Relaxed structures from a DFT study of these cases:
- bis(cyclopentadienyl)ruthenium adsorbed on a full inhibitor layer of aniline (bound by aniline → C6H6N* + ½ H2; 4.5 per nm²) on bare TiN(100)
- the reaction RuCp2 → C10H9Ru* + H* (by C-H scission, on the surface's metal atoms; RuCp2 = bis(cyclopentadienyl)ruthenium) at a full inhibitor layer of aniline (bound by aniline → C6H6N* + ½ H2; 4.5 per nm²) on bare TiN(100)
- the reaction RuCp2 → C10H9Ru* + H* (by C-H scission, with the H going to the surface's N; RuCp2 = bis(cyclopentadienyl)ruthenium) at a full inhibitor layer of aniline (bound by aniline → C6H6N* + ½ H2; 4.5 per nm²) on bare TiN(100)
- the reaction [C6H6N]* + RuCp2 → C5H5* + [C6H6N]Ru(C5H5) (RuCp2 = bis(cyclopentadienyl)ruthenium) at a full inhibitor layer of aniline (bound by aniline → C6H6N* + ½ H2; 4.5 per nm²) on bare TiN(100)
- bis(cyclopentadienyl)ruthenium adsorbed on a full inhibitor layer of aniline (bound by aniline → C6H6N* + ½ H2; 4.5 per nm²), less one molecule per cell, on bare TiN(100)
- the reaction RuCp2 → C10H9Ru* + H* (by C-H scission, on the surface's metal atoms; RuCp2 = bis(cyclopentadienyl)ruthenium) at a full inhibitor layer of aniline (bound by aniline → C6H6N* + ½ H2; 4.5 per nm²), less one molecule per cell, on bare TiN(100)
- the reaction RuCp2 → C10H9Ru* + H* (by C-H scission, with the H going to the surface's N; RuCp2 = bis(cyclopentadienyl)ruthenium) at a full inhibitor layer of aniline (bound by aniline → C6H6N* + ½ H2; 4.5 per nm²), less one molecule per cell, on bare TiN(100)
- the reaction [C6H6N]* + RuCp2 → C5H5* + [C6H6N]Ru(C5H5) (RuCp2 = bis(cyclopentadienyl)ruthenium) at a full inhibitor layer of aniline (bound by aniline → C6H6N* + ½ H2; 4.5 per nm²), less one molecule per cell, on bare TiN(100)

They can include metastable forms and reference structures, such as a clean host or a free molecule. Learned potentials proposed many of the starting structures, and made any amorphous part.

A slab (C52H52N87RuTi80), relaxed in r2SCAN+rVV10 with the first 80 atoms held:
272
Lattice="13.3585 0 0 0 13.3585 0 0 0 30" pbc="T T F"
N 0 0 6
N 6.679 0 6
Ti 4.676 0.668 6
Ti 11.355 0.668 6
N 2.672 1.336 6
N 9.351 1.336 6
Ti 0.668 2.004 6
Ti 7.347 2.004 6
N 5.343 2.672 6
N 12.023 2.672 6
Ti 3.34 3.34 6
Ti 10.019 3.34 6
N 1.336 4.008 6
N 8.015 4.008 6
Ti 6.011 4.676 6
Ti 12.691 4.676 6
N 4.008 5.343 6
N 10.687 5.343 6
Ti 2.004 6.011 6
Ti 8.683 6.011 6
N 0 6.679 6
N 6.679 6.679 6
Ti 4.676 7.347 6
Ti 11.355 7.347 6
N 2.672 8.015 6
N 9.351 8.015 6
Ti 0.668 8.683 6
Ti 7.347 8.683 6
N 5.343 9.351 6
N 12.023 9.351 6
Ti 3.34 10.019 6
Ti 10.019 10.019 6
N 1.336 10.687 6
N 8.015 10.687 6
Ti 6.011 11.355 6
Ti 12.691 11.355 6
N 4.008 12.023 6
N 10.687 12.023 6
Ti 2.004 12.691 6
Ti 8.683 12.691 6
Ti 0 0 8.112
Ti 6.679 0 8.112
N 4.676 0.668 8.112
N 11.355 0.668 8.112
Ti 2.672 1.336 8.112
Ti 9.351 1.336 8.112
N 0.668 2.004 8.112
N 7.347 2.004 8.112
Ti 5.343 2.672 8.112
Ti 12.023 2.672 8.112
N 3.34 3.34 8.112
N 10.019 3.34 8.112
Ti 1.336 4.008 8.112
Ti 8.015 4.008 8.112
N 6.011 4.676 8.112
N 12.691 4.676 8.112
Ti 4.008 5.343 8.112
Ti 10.687 5.343 8.112
N 2.004 6.011 8.112
N 8.683 6.011 8.112
Ti 0 6.679 8.112
Ti 6.679 6.679 8.112
N 4.676 7.347 8.112
N 11.355 7.347 8.112
Ti 2.672 8.015 8.112
Ti 9.351 8.015 8.112
N 0.668 8.683 8.112
N 7.347 8.683 8.112
Ti 5.343 9.351 8.112
Ti 12.023 9.351 8.112
N 3.34 10.019 8.112
N 10.019 10.019 8.112
Ti 1.336 10.687 8.112
Ti 8.015 10.687 8.112
N 6.011 11.355 8.112
N 12.691 11.355 8.112
Ti 4.008 12.023 8.112
Ti 10.687 12.023 8.112
N 2.004 12.691 8.112
N 8.683 12.691 8.112
N -0.001 0.002 10.241
Ti 4.686 0.661 10.228
Ti 11.349 0.661 10.211
N 2.674 1.33 10.238
N 9.352 1.333 10.244
Ti 0.682 2.024 10.223
Ti 7.356 2 10.245
N 5.339 2.678 10.244
N 12.017 2.679 10.242
Ti 3.314 3.352 10.23
Ti 9.988 3.354 10.234
Ti 6.046 4.683 10.227
Ti 12.727 4.689 10.23
N 4.006 5.345 10.243
N 10.684 5.345 10.246
Ti 1.965 6.004 10.227
Ti 8.639 6.004 10.227
Ti 4.709 7.328 10.22
Ti 11.382 7.336 10.224
N 2.681 8.009 10.249
N 9.359 8.009 10.238
Ti 0.669 8.678 10.233
Ti 7.354 8.682 10.223
N 12.016 9.35 10.242
N 5.339 9.358 10.241
Ti 3.307 10.036 10.232
Ti 9.994 10.039 10.224
Ti 12.731 11.331 10.236
Ti 6.054 11.371 10.231
N 4.014 12.021 10.243
N 10.692 12.021 10.248
Ti 1.993 12.674 10.226
Ti 8.652 12.687 10.229
N 6.677 0.01 10.26
N 1.337 4.009 10.257
N 8.013 4.003 10.263
N 0 6.684 10.262
N 6.68 6.683 10.26
N 1.338 10.679 10.261
N 8.019 10.684 10.253
Ti 12.033 2.648 12.233
Ti 5.34 2.671 12.229
Ti 10.682 5.346 12.228
Ti 4.003 5.364 12.249
Ti 2.674 8.026 12.234
Ti 9.337 8.023 12.224
Ti 5.363 9.346 12.219
Ti 12.031 9.343 12.234
Ti 3.991 12.029 12.233
Ti 13.357 13.343 12.24
N 4.646 0.67 12.327
N 11.364 0.667 12.279
Ti 2.643 1.342 12.256
Ti 9.374 1.339 12.262
N 0.657 1.986 12.328
N 7.347 2.004 12.348
N 3.355 3.34 12.332
N 10.035 3.346 12.346
N 5.997 4.669 12.335
N 12.684 4.678 12.342
N 2.015 6.018 12.332
N 8.693 6.029 12.349
N 11.332 7.345 12.334
N 4.662 7.359 12.31
N 0.669 8.675 12.327
N 7.356 8.692 12.311
N 10.043 10.011 12.338
N 6.013 11.359 12.333
Ti 10.7 12.038 12.255
N 2.005 12.694 12.341
N 8.691 12.689 12.304
N 3.361 10.018 12.364
N 12.694 11.351 12.375
Ti 1.359 3.994 12.496
Ti 8.002 3.996 12.521
Ti 6.647 6.674 12.531
Ti 13.344 6.663 12.513
Ti 8.058 10.685 12.506
Ti 6.658 13.351 12.48
Ti 1.327 10.678 12.559
H 3.137 1.833 14.255
H 9.606 8.427 14.409
N 6.589 0.182 14.493
N 1.347 3.849 14.482
N 8.056 4.091 14.51
H 11.632 4.72 14.521
H 4.238 5.313 14.47
N 13.322 6.814 14.51
N 6.453 6.873 14.483
N 1.492 10.593 14.545
N 8.127 10.695 14.49
H 5.278 11.227 14.474
H 5.693 2.783 14.628
H 12.222 10.078 14.698
H 8.741 0 14.837
H 6.985 1.073 14.783
H 8.857 4.66 14.78
H 0.562 7.579 14.814
H 2.464 10.75 14.802
H 7.675 11.537 14.834
C 9.775 0.288 14.936
H 9.68 2.527 14.937
H 0.816 4.604 14.907
H 7.26 7.345 14.89
C 10.284 1.63 14.996
C 2.42 1.744 15.075
H 10.796 11.67 15.133
C 10.881 12.745 15.069
C 12.076 0.165 15.231
C 11.707 1.549 15.176
C 4.232 6.143 15.182
H 12.386 2.382 15.3
C 1.612 2.864 15.388
C 5.406 6.901 15.368
C 9.162 8.672 15.373
C 5.29 11.72 15.439
H 13.073 13.135 15.405
C 5.973 3.329 15.53
C 11.768 5.202 15.487
C 8.471 9.891 15.537
C 7.201 4.011 15.582
C 12.665 6.291 15.591
C 5.974 12.946 15.566
C 12.73 10.133 15.659
C 0.75 10.405 15.688
H 3.215 13.212 15.691
H 2.289 5.623 15.891
C 2.576 0.685 15.962
C 3.16 6.24 16.059
H 9.98 6.915 16.266
C 9.428 7.829 16.442
H 4.294 10.11 16.41
H 4.172 2.769 16.54
H 10.492 3.814 16.511
C 5.467 7.702 16.528
C 4.75 11.083 16.544
C 5.112 3.3 16.619
C 11.15 4.67 16.613
C 1.08 2.91 16.697
H 6.371 8.272 16.716
C 7.527 4.638 16.804
H 10.932 9.822 16.766
C 11.996 9.999 16.827
C 6.052 0.148 16.859
Ru 10.701 0.612 16.869
H 8.458 5.191 16.871
C 12.894 6.807 16.887
C 8.143 10.251 16.867
H 6.57 1.092 16.987
H 0.5 3.78 16.993
H 0.213 7.647 16.995
C 1.351 10.489 16.963
H 2.407 10.71 17.021
H 7.643 11.198 17.038
C 1.975 0.72 17.213
C 3.229 7.067 17.174
C 4.405 7.774 17.41
C 1.263 1.861 17.581
C 9.04 8.176 17.73
C 5.446 3.941 17.805
C 4.822 11.655 17.809
C 6.665 4.609 17.886
C 11.381 5.204 17.875
H 2.396 7.126 17.863
C 8.419 9.409 17.931
H 2.097 13.251 17.9
C 12.263 6.278 17.997
C 5.475 12.878 17.95
C 12.609 10.083 18.072
C 0.619 10.324 18.126
H 4.495 8.401 18.292
H 8.266 0.009 18.359
C 9.295 0.297 18.507
H 9.204 2.535 18.469
C 9.796 1.635 18.565
H 0.84 1.932 18.577
H 4.76 3.929 18.643
H 9.252 7.514 18.561
H 10.346 11.687 18.625
H 10.885 4.791 18.746
H 4.391 11.155 18.669
C 10.398 12.764 18.657
C 11.585 0.186 18.809
C 11.211 1.565 18.753
H 11.879 2.411 18.815
H 6.941 5.133 18.794
H 8.131 9.716 18.931
H 12.586 13.154 18.915
H 5.542 13.35 18.925
H 12.457 6.717 18.97
H 12.029 9.954 18.978
H 1.126 10.393 19.083

A slab (C42H42N87Ti80), relaxed in r2SCAN+rVV10 with the first 80 atoms held:
251
Lattice="13.3585 0 0 0 13.3585 0 0 0 27.5" pbc="T T F"
N 0 0 6
N 6.679 0 6
Ti 4.676 0.668 6
Ti 11.355 0.668 6
N 2.672 1.336 6
N 9.351 1.336 6
Ti 0.668 2.004 6
Ti 7.347 2.004 6
N 5.343 2.672 6
N 12.023 2.672 6
Ti 3.34 3.34 6
Ti 10.019 3.34 6
N 1.336 4.008 6
N 8.015 4.008 6
Ti 6.011 4.676 6
Ti 12.691 4.676 6
N 4.008 5.343 6
N 10.687 5.343 6
Ti 2.004 6.011 6
Ti 8.683 6.011 6
N 0 6.679 6
N 6.679 6.679 6
Ti 4.676 7.347 6
Ti 11.355 7.347 6
N 2.672 8.015 6
N 9.351 8.015 6
Ti 0.668 8.683 6
Ti 7.347 8.683 6
N 5.343 9.351 6
N 12.023 9.351 6
Ti 3.34 10.019 6
Ti 10.019 10.019 6
N 1.336 10.687 6
N 8.015 10.687 6
Ti 6.011 11.355 6
Ti 12.691 11.355 6
N 4.008 12.023 6
N 10.687 12.023 6
Ti 2.004 12.691 6
Ti 8.683 12.691 6
Ti 0 0 8.112
Ti 6.679 0 8.112
N 4.676 0.668 8.112
N 11.355 0.668 8.112
Ti 2.672 1.336 8.112
Ti 9.351 1.336 8.112
N 0.668 2.004 8.112
N 7.347 2.004 8.112
Ti 5.343 2.672 8.112
Ti 12.023 2.672 8.112
N 3.34 3.34 8.112
N 10.019 3.34 8.112
Ti 1.336 4.008 8.112
Ti 8.015 4.008 8.112
N 6.011 4.676 8.112
N 12.691 4.676 8.112
Ti 4.008 5.343 8.112
Ti 10.687 5.343 8.112
N 2.004 6.011 8.112
N 8.683 6.011 8.112
Ti 0 6.679 8.112
Ti 6.679 6.679 8.112
N 4.676 7.347 8.112
N 11.355 7.347 8.112
Ti 2.672 8.015 8.112
Ti 9.351 8.015 8.112
N 0.668 8.683 8.112
N 7.347 8.683 8.112
Ti 5.343 9.351 8.112
Ti 12.023 9.351 8.112
N 3.34 10.019 8.112
N 10.019 10.019 8.112
Ti 1.336 10.687 8.112
Ti 8.015 10.687 8.112
N 6.011 11.355 8.112
N 12.691 11.355 8.112
Ti 4.008 12.023 8.112
Ti 10.687 12.023 8.112
N 2.004 12.691 8.112
N 8.683 12.691 8.112
N 0.001 0.002 10.241
Ti 4.685 0.66 10.237
Ti 11.357 0.662 10.229
N 2.678 1.33 10.246
N 9.353 1.333 10.24
Ti 0.691 2.023 10.214
Ti 7.347 2 10.235
N 5.337 2.678 10.246
N 12.019 2.678 10.238
Ti 3.319 3.351 10.235
Ti 9.987 3.362 10.224
Ti 6.045 4.68 10.229
Ti 12.725 4.689 10.224
N 4.007 5.344 10.244
N 10.682 5.346 10.243
Ti 1.967 6.004 10.225
Ti 8.64 6.005 10.225
Ti 4.707 7.327 10.218
Ti 11.378 7.334 10.223
N 2.68 8.01 10.247
N 9.357 8.007 10.238
Ti 0.67 8.676 10.228
Ti 7.355 8.687 10.224
N 12.017 9.348 10.239
N 5.338 9.358 10.241
Ti 3.306 10.037 10.236
Ti 9.994 10.033 10.213
N 8.019 10.684 10.249
Ti 12.738 11.328 10.227
Ti 6.052 11.374 10.23
N 4.014 12.021 10.249
N 10.693 12.022 10.24
Ti 1.996 12.678 10.228
Ti 8.647 12.683 10.219
N 6.676 0.01 10.26
N 1.339 4.009 10.254
N 8.013 4.003 10.26
N 6.679 6.684 10.259
N 13.357 6.683 10.258
N 1.34 10.678 10.26
Ti 9.368 1.34 12.227
Ti 5.34 2.673 12.241
Ti 12.032 2.652 12.218
Ti 10.674 5.349 12.233
Ti 2.67 8.023 12.234
Ti 9.337 8.027 12.228
Ti 5.363 9.343 12.219
Ti 12.028 9.34 12.232
Ti 3.993 12.029 12.247
Ti 10.697 12.03 12.224
Ti 0.002 13.346 12.237
Ti 2.647 1.346 12.283
N 0.654 1.987 12.297
N 7.351 1.996 12.328
N 3.352 3.346 12.339
N 6.002 4.667 12.333
N 12.682 4.679 12.315
Ti 4.002 5.368 12.261
N 2.01 6.018 12.339
N 8.69 6.025 12.35
N 11.327 7.346 12.328
N 4.663 7.361 12.301
N 0.661 8.666 12.314
N 7.357 8.698 12.316
N 10.046 10.013 12.319
N 6.017 11.358 12.319
N 2.002 12.692 12.337
N 8.707 12.699 12.318
N 4.656 0.667 12.354
N 11.359 0.668 12.392
N 10.037 3.339 12.358
N 3.357 10.015 12.378
N 12.695 11.351 12.362
Ti 1.355 4.003 12.487
Ti 8.006 3.984 12.53
Ti 6.659 6.669 12.52
Ti 13.338 6.666 12.509
Ti 8.062 10.69 12.507
Ti 6.672 13.354 12.501
Ti 1.325 10.677 12.56
H 3.145 1.929 14.332
H 11.563 4.676 14.356
H 4.35 5.191 14.419
H 9.629 8.498 14.413
H 5.28 11.236 14.422
N 6.688 0.121 14.512
N 1.211 3.769 14.457
N 8.011 4.01 14.505
N 13.239 6.784 14.502
N 6.441 6.883 14.467
N 1.416 10.502 14.537
N 8.156 10.745 14.474
H 5.753 2.531 14.567
H 12.109 10.796 14.611
H 7.205 0.933 14.839
H 8.817 4.545 14.822
H 2.388 10.421 14.826
H 7.784 11.638 14.794
C 2.274 1.638 14.929
H 0.569 4.432 14.883
H 7.213 7.393 14.896
H 0.476 7.526 14.865
C 4.229 6.067 15.065
C 1.303 2.628 15.207
C 11.611 5.159 15.328
C 5.346 6.897 15.29
C 5.902 3.195 15.421
C 9.127 8.703 15.358
C 5.228 11.746 15.377
H 3.1 13.087 15.437
C 7.088 3.946 15.52
C 12.498 6.245 15.519
C 8.424 9.912 15.522
C 5.971 12.93 15.549
C 2.319 0.448 15.65
C 0.595 10.357 15.635
C 12.558 10.532 15.563
H 2.284 5.45 15.68
C 3.103 6.13 15.876
H 10.298 3.719 16.217
H 9.912 6.93 16.245
C 0.418 2.376 16.276
H 4.065 10.208 16.27
H 4.078 2.575 16.353
C 10.934 4.581 16.397
C 5.293 7.75 16.411
C 9.357 7.842 16.419
C 4.559 11.156 16.436
H 13.049 3.135 16.537
C 4.974 3.174 16.453
H 6.151 8.378 16.628
H 10.696 10.601 16.611
C 1.403 0.199 16.66
C 7.298 4.652 16.723
C 11.765 10.449 16.699
C 5.999 0.126 16.846
H 8.196 5.253 16.821
C 12.624 6.734 16.839
C 8.021 10.238 16.838
C 1.134 10.045 16.901
H 6.578 1.026 17.02
C 0.467 1.184 16.975
C 3.059 7.003 16.955
H 13.264 7.592 17.01
H 2.199 9.876 16.987
H 7.501 11.174 17.007
C 4.176 7.792 17.226
H 1.432 12.627 17.21
C 5.19 3.897 17.618
H 2.187 7.036 17.596
C 6.366 4.634 17.743
C 11.09 5.067 17.689
C 8.913 8.161 17.696
C 4.564 11.734 17.699
H 13.123 1.016 17.784
C 11.942 6.154 17.892
C 8.264 9.378 17.895
C 12.32 10.179 17.944
C 5.295 12.906 17.889
C 0.335 9.971 18.03
H 4.179 8.453 18.087
H 4.452 3.89 18.41
H 10.564 4.609 18.516
H 9.097 7.485 18.522
H 4.024 11.279 18.52
H 6.551 5.216 18.639
H 11.69 10.119 18.822
H 5.325 0.015 18.866
H 12.069 6.565 18.887
H 7.931 9.661 18.888
H 0.793 9.743 18.988

A slab (C52H52N87RuTi80), relaxed in r2SCAN+rVV10 with the first 80 atoms held:
272
Lattice="13.3585 0 0 0 13.3585 0 0 0 30" pbc="T T F"
N 0 0 6
N 6.679 0 6
Ti 4.676 0.668 6
Ti 11.355 0.668 6
N 2.672 1.336 6
N 9.351 1.336 6
Ti 0.668 2.004 6
Ti 7.347 2.004 6
N 5.343 2.672 6
N 12.023 2.672 6
Ti 3.34 3.34 6
Ti 10.019 3.34 6
N 1.336 4.008 6
N 8.015 4.008 6
Ti 6.011 4.676 6
Ti 12.691 4.676 6
N 4.008 5.343 6
N 10.687 5.343 6
Ti 2.004 6.011 6
Ti 8.683 6.011 6
N 0 6.679 6
N 6.679 6.679 6
Ti 4.676 7.347 6
Ti 11.355 7.347 6
N 2.672 8.015 6
N 9.351 8.015 6
Ti 0.668 8.683 6
Ti 7.347 8.683 6
N 5.343 9.351 6
N 12.023 9.351 6
Ti 3.34 10.019 6
Ti 10.019 10.019 6
N 1.336 10.687 6
N 8.015 10.687 6
Ti 6.011 11.355 6
Ti 12.691 11.355 6
N 4.008 12.023 6
N 10.687 12.023 6
Ti 2.004 12.691 6
Ti 8.683 12.691 6
Ti 0 0 8.112
Ti 6.679 0 8.112
N 4.676 0.668 8.112
N 11.355 0.668 8.112
Ti 2.672 1.336 8.112
Ti 9.351 1.336 8.112
N 0.668 2.004 8.112
N 7.347 2.004 8.112
Ti 5.343 2.672 8.112
Ti 12.023 2.672 8.112
N 3.34 3.34 8.112
N 10.019 3.34 8.112
Ti 1.336 4.008 8.112
Ti 8.015 4.008 8.112
N 6.011 4.676 8.112
N 12.691 4.676 8.112
Ti 4.008 5.343 8.112
Ti 10.687 5.343 8.112
N 2.004 6.011 8.112
N 8.683 6.011 8.112
Ti 0 6.679 8.112
Ti 6.679 6.679 8.112
N 4.676 7.347 8.112
N 11.355 7.347 8.112
Ti 2.672 8.015 8.112
Ti 9.351 8.015 8.112
N 0.668 8.683 8.112
N 7.347 8.683 8.112
Ti 5.343 9.351 8.112
Ti 12.023 9.351 8.112
N 3.34 10.019 8.112
N 10.019 10.019 8.112
Ti 1.336 10.687 8.112
Ti 8.015 10.687 8.112
N 6.011 11.355 8.112
N 12.691 11.355 8.112
Ti 4.008 12.023 8.112
Ti 10.687 12.023 8.112
N 2.004 12.691 8.112
N 8.683 12.691 8.112
N 0.001 0.006 10.238
Ti 11.342 0.641 10.198
Ti 4.694 0.655 10.213
N 2.676 1.329 10.233
N 9.353 1.335 10.243
Ti 0.678 2.034 10.223
Ti 7.356 1.992 10.242
N 5.342 2.675 10.24
N 12.015 2.681 10.242
Ti 3.314 3.351 10.218
Ti 9.987 3.354 10.233
Ti 6.056 4.68 10.222
Ti 12.73 4.696 10.227
N 4.007 5.341 10.236
N 10.682 5.345 10.247
Ti 1.959 5.997 10.227
Ti 8.636 6.009 10.231
Ti 4.71 7.329 10.219
Ti 11.377 7.339 10.225
N 2.68 8.007 10.246
N 9.358 8.014 10.241
Ti 0.668 8.68 10.234
Ti 7.351 8.673 10.226
N 5.34 9.358 10.24
N 12.017 9.351 10.245
Ti 3.308 10.034 10.226
Ti 10.009 10.054 10.238
Ti 12.717 11.339 10.238
Ti 6.048 11.372 10.239
N 4.012 12.02 10.237
Ti 1.991 12.67 10.223
Ti 8.669 12.689 10.24
N 6.682 0.005 10.26
N 1.337 4.008 10.257
N 8.015 4.001 10.263
N 6.677 6.681 10.26
N 13.356 6.687 10.264
N 1.334 10.68 10.263
N 8.018 10.682 10.253
N 10.692 12.022 10.262
N 11.376 0.699 12.209
Ti 2.674 1.35 12.226
Ti 5.345 2.655 12.224
Ti 12.027 2.663 12.233
Ti 4.005 5.325 12.219
Ti 10.681 5.348 12.226
Ti 2.677 8.024 12.229
Ti 9.329 8.018 12.228
Ti 12.025 9.348 12.241
Ti 5.358 9.35 12.22
Ti 3.992 12.025 12.23
Ti 13.357 13.355 12.24
N 4.646 0.667 12.316
Ti 9.367 1.333 12.276
N 0.66 1.996 12.331
N 3.359 3.325 12.335
N 10.031 3.35 12.346
N 5.994 4.662 12.326
N 2.019 6.01 12.33
N 11.328 7.347 12.335
N 4.665 7.353 12.308
N 0.668 8.674 12.325
N 7.35 8.695 12.337
N 2.007 12.703 12.341
N 8.681 12.684 12.303
N 7.341 1.996 12.35
N 12.679 4.682 12.351
N 8.687 6.034 12.356
N 3.358 10.015 12.361
N 10.043 10.02 12.36
Ti 8.044 10.69 12.365
N 6.012 11.354 12.352
N 12.7 11.355 12.368
Ti 10.71 12.029 12.409
Ti 1.354 3.98 12.527
Ti 8.001 4.003 12.521
Ti 13.343 6.666 12.517
Ti 6.646 13.344 12.502
Ti 6.619 6.687 12.555
Ti 1.334 10.68 12.555
H 2.011 1.298 14.328
H 3.72 6.242 14.318
H 9.792 8.581 14.419
N 6.514 0.15 14.512
H 5.501 3.313 14.518
N 1.418 3.935 14.503
N 8.086 4.062 14.507
N 6.407 6.794 14.51
N 13.336 6.867 14.513
N 1.509 10.58 14.536
H 5.362 11.098 14.463
C 10.745 12.872 14.544
H 8.777 0.612 14.586
N 8.38 10.86 14.632
H 9.273 11.401 14.586
C 9.858 0.66 14.677
H 11.885 4.61 14.697
H 12.189 10.385 14.708
H 6.807 1.077 14.816
H 8.974 4.462 14.803
H 0.45 7.737 14.752
H 2.493 10.651 14.788
C 12.036 0.042 14.931
H 1.167 4.853 14.863
H 7.323 6.933 14.937
C 10.594 1.842 15.035
H 7.701 11.541 14.972
H 12.95 12.818 15.015
C 11.962 1.456 15.188
H 10.167 2.822 15.163
C 2.029 1.719 15.329
C 4.076 6.624 15.268
C 9.298 8.698 15.382
C 5.321 11.587 15.428
H 12.775 2.097 15.497
C 1.669 3.067 15.534
C 5.933 3.502 15.498
C 5.44 6.902 15.482
C 7.269 3.927 15.6
C 12.015 5.142 15.636
C 12.782 6.328 15.648
C 8.562 9.854 15.64
C 12.722 10.26 15.648
C 5.903 12.868 15.564
C 0.763 10.385 15.677
H 2.095 6.565 16.053
H 10.17 6.906 16.176
H 2.539 13.177 16.172
C 3.131 6.793 16.269
C 2.267 0.848 16.382
C 9.57 7.782 16.392
H 4.445 9.89 16.387
H 4.089 3.081 16.486
C 4.812 10.903 16.523
Ru 10.731 0.426 16.644
C 5.115 3.4 16.611
H 10.977 3.67 16.799
C 11.519 4.607 16.82
C 5.792 7.3 16.787
H 10.923 10.043 16.759
C 11.999 10.102 16.819
C 5.892 0.079 16.857
C 1.539 3.483 16.878
C 7.741 4.232 16.895
C 13.008 6.936 16.902
H 0.242 7.842 16.938
C 8.103 10.08 16.937
C 1.387 10.323 16.941
H 6.317 1.067 16.995
H 8.763 4.587 17.005
H 6.836 7.479 16.998
H 2.462 10.426 16.994
H 1.245 4.508 17.082
H 7.542 10.983 17.153
C 3.499 7.224 17.537
C 2.143 1.286 17.695
C 9.126 8.024 17.686
C 4.849 7.457 17.787
C 4.812 11.481 17.787
C 1.768 2.609 17.927
C 5.599 3.705 17.877
C 5.351 12.759 17.935
C 6.921 4.123 18.006
C 11.738 5.233 18.042
C 8.395 9.177 17.953
C 12.49 6.405 18.068
C 12.629 10.035 18.055
C 0.656 10.151 18.104
H 8.243 13.293 18.12
C 9.296 0.12 18.269
H 2.752 7.353 18.311
H 10.168 11.426 18.31
C 9.91 1.403 18.398
H 9.394 2.352 18.351
C 10.32 12.49 18.368
H 2.328 0.606 18.517
H 9.357 7.319 18.475
C 11.316 1.204 18.571
H 4.414 10.943 18.639
H 12.536 12.683 18.636
C 11.57 13.156 18.551
H 12.064 1.978 18.668
H 4.95 3.632 18.741
H 5.176 7.768 18.773
H 1.655 2.97 18.944
H 5.357 13.236 18.91
H 7.317 4.381 18.983
H 11.346 4.802 18.956
H 12.68 6.915 19.007
H 8.044 9.382 18.958
H 12.05 9.903 18.961
H 1.177 10.109 19.055
